Relaxed crystal structures

Ca3Si4P6 (P21/m), relaxed in r2SCAN:
{"group": "P2_1/m", "cell": {"a": 7.276, "b": 7.098, "c": 10.764, "beta": 99.86}, "sites": [["Ca", "2e", 0.0028, 0.25, 0.0212], ["Ca", "2e", 0.4168, 0.25, 0.663], ["Ca", "2e", 0.91, 0.25, 0.6483], ["Si", "2e", 0.3217, 0.25, 0.3152], ["Si", "2e", 0.8359, 0.25, 0.3167], ["Si", "4f", 0.4759, 0.5767, 0.9038], ["P", "2e", 0.1131, 0.25, 0.4447], ["P", "2e", 0.6077, 0.25, 0.4367], ["P", "4f", 0.1892, 0.4972, 0.8116], ["P", "4f", 0.2823, 0.9973, 0.1869]]}

Ba2CaSi4P6 (P21/m), no spin, relaxed in r2SCAN:
{"group": "P2_1/m", "cell": {"a": 7.451, "b": 7.179, "c": 11.453, "beta": 99.56}, "sites": [["Ca", "2e", 0.0014, 0.25, 0.0181], ["Ba", "2e", 0.4152, 0.25, 0.6542], ["Ba", "2e", 0.9078, 0.25, 0.6394], ["Si", "2e", 0.3155, 0.25, 0.2916], ["Si", "2e", 0.8292, 0.25, 0.2935], ["Si", "4f", 0.478, 0.5791, 0.9106], ["P", "2e", 0.1052, 0.25, 0.4141], ["P", "2e", 0.5998, 0.25, 0.4076], ["P", "4f", 0.1957, 0.5002, 0.8263], ["P", "4f", 0.2803, 0.0005, 0.1714]]}

Eu3Si4P6 (P21/m), relaxed in r2SCAN:
{"group": "P2_1/m", "cell": {"a": 7.39, "b": 7.087, "c": 10.934, "beta": 99.84}, "sites": [["Eu", "2e", 0.0016, 0.25, 0.0149], ["Eu", "2e", 0.4155, 0.25, 0.6568], ["Eu", "2e", 0.9084, 0.25, 0.6423], ["Si", "2e", 0.3205, 0.25, 0.3086], ["Si", "2e", 0.8335, 0.25, 0.3105], ["Si", "4f", 0.476, 0.5762, 0.9046], ["P", "2e", 0.1108, 0.25, 0.4348], ["P", "2e", 0.6049, 0.25, 0.428], ["P", "4f", 0.1923, 0.4952, 0.8136], ["P", "4f", 0.2844, 0.9953, 0.1846]]}

Ra3Ge4P6 (P21/m), relaxed in r2SCAN:
{"group": "P2_1/m", "cell": {"a": 7.798, "b": 7.54, "c": 11.996, "beta": 99.35}, "sites": [["Ra", "2e", 0.0024, 0.25, 0.0099], ["Ra", "2e", 0.4121, 0.25, 0.6474], ["Ra", "2e", 0.908, 0.25, 0.6359], ["Ge", "2e", 0.3222, 0.25, 0.2981], ["Ge", "2e", 0.8271, 0.25, 0.2981], ["Ge", "4f", 0.4769, 0.5765, 0.9082], ["P", "2e", 0.1042, 0.25, 0.4151], ["P", "2e", 0.6033, 0.25, 0.4146], ["P", "4f", 0.2017, 0.4989, 0.8171], ["P", "4f", 0.2931, -0.001, 0.1828]]}

Ba3Sn4P6 (P21/m), relaxed in r2SCAN:
{"group": "P2_1/m", "cell": {"a": 8.123, "b": 7.777, "c": 12.259, "beta": 99.75}, "sites": [["Ba", "2e", 0.0025, 0.25, 0.0271], ["Ba", "2e", 0.4152, 0.25, 0.6515], ["Ba", "2e", 0.9073, 0.25, 0.6403], ["Sn", "2e", 0.318, 0.25, 0.3131], ["Sn", "2e", 0.8376, 0.25, 0.3149], ["Sn", "4f", 0.474, 0.5668, 0.895], ["P", "2e", 0.1132, 0.25, 0.4447], ["P", "2e", 0.6062, 0.25, 0.4322], ["P", "4f", 0.1835, 0.4845, 0.8079], ["P", "4f", 0.2772, 0.9851, 0.1896]]}

Ba3Ge4P6 (P21/m), relaxed in r2SCAN:
{"group": "P2_1/m", "cell": {"a": 7.72, "b": 7.423, "c": 11.774, "beta": 99.46}, "sites": [["Ba", "2e", 0.0029, 0.25, 0.0137], ["Ba", "2e", 0.4132, 0.25, 0.6498], ["Ba", "2e", 0.9075, 0.25, 0.6367], ["Ge", "2e", 0.321, 0.25, 0.3013], ["Ge", "2e", 0.8298, 0.25, 0.3019], ["Ge", "4f", 0.4764, 0.5752, 0.9065], ["P", "2e", 0.1066, 0.25, 0.4221], ["P", "2e", 0.6038, 0.25, 0.4188], ["P", "4f", 0.1979, 0.4951, 0.8159], ["P", "4f", 0.2898, -0.0046, 0.1836]]}

Ra3Si4P6 (P21/m), relaxed in r2SCAN:
{"group": "P2_1/m", "cell": {"a": 7.626, "b": 7.457, "c": 11.814, "beta": 99.26}, "sites": [["Ra", "2e", 0.001, 0.25, 0.0028], ["Ra", "2e", 0.4115, 0.25, 0.6462], ["Ra", "2e", 0.9087, 0.25, 0.6362], ["Si", "2e", 0.324, 0.25, 0.2942], ["Si", "2e", 0.8233, 0.25, 0.2938], ["Si", "4f", 0.4777, 0.58, 0.9114], ["P", "2e", 0.1014, 0.25, 0.4062], ["P", "2e", 0.6025, 0.25, 0.4092], ["P", "4f", 0.2062, 0.5061, 0.8191], ["P", "4f", 0.297, 0.0062, 0.1813]]}

Sr3Si4P6 (P21/m), relaxed in r2SCAN:
{"group": "P2_1/m", "cell": {"a": 7.423, "b": 7.205, "c": 11.153, "beta": 99.61}, "sites": [["Sr", "2e", 0.0026, 0.25, 0.0119], ["Sr", "2e", 0.4143, 0.25, 0.6546], ["Sr", "2e", 0.9086, 0.25, 0.6412], ["Si", "2e", 0.3217, 0.25, 0.3053], ["Si", "2e", 0.8312, 0.25, 0.306], ["Si", "4f", 0.4764, 0.5772, 0.9067], ["P", "2e", 0.1082, 0.25, 0.4279], ["P", "2e", 0.6049, 0.25, 0.4237], ["P", "4f", 0.1957, 0.4989, 0.8151], ["P", "4f", 0.288, -0.001, 0.1843]]}

Sr3Ge4P6 (P21/m), relaxed in r2SCAN:
{"group": "P2_1/m", "cell": {"a": 7.579, "b": 7.313, "c": 11.346, "beta": 99.73}, "sites": [["Sr", "2e", 0.0032, 0.25, 0.019], ["Sr", "2e", 0.4152, 0.25, 0.6573], ["Sr", "2e", 0.9081, 0.25, 0.6418], ["Ge", "2e", 0.3198, 0.25, 0.3095], ["Ge", "2e", 0.8348, 0.25, 0.3111], ["Ge", "4f", 0.4758, 0.5743, 0.9037], ["P", "2e", 0.1114, 0.25, 0.4374], ["P", "2e", 0.6055, 0.25, 0.4296], ["P", "4f", 0.1911, 0.4933, 0.8132], ["P", "4f", 0.2836, -0.0067, 0.1854]]}

Sr3Si4P6 (P-1), no spin, relaxed in r2SCAN:
{"group": "P-1", "cell": {"a": 7.423, "b": 7.219, "c": 11.15, "alpha": 89.98, "beta": 99.66, "gamma": 90.02}, "sites": [["Sr", "2i", 0.0024, 0.2504, 0.0116], ["Sr", "2i", 0.4141, 0.2371, 0.6548], ["Sr", "2i", 0.9084, 0.2676, 0.641], ["Si", "2i", 0.3221, 0.2493, 0.3055], ["Si", "2i", 0.8316, 0.2492, 0.3062], ["Si", "2i", 0.4764, 0.5781, 0.9071], ["Si", "2i", 0.4764, 0.9229, 0.9065], ["P", "2i", 0.1087, 0.2624, 0.428], ["P", "2i", 0.6054, 0.2356, 0.4238], ["P", "2i", 0.1976, 0.4995, 0.8143], ["P", "2i", 0.1935, 0.0008, 0.8159], ["P", "2i", 0.2855, 0.9994, 0.1835], ["P", "2i", 0.2908, 0.5004, 0.1851]]}
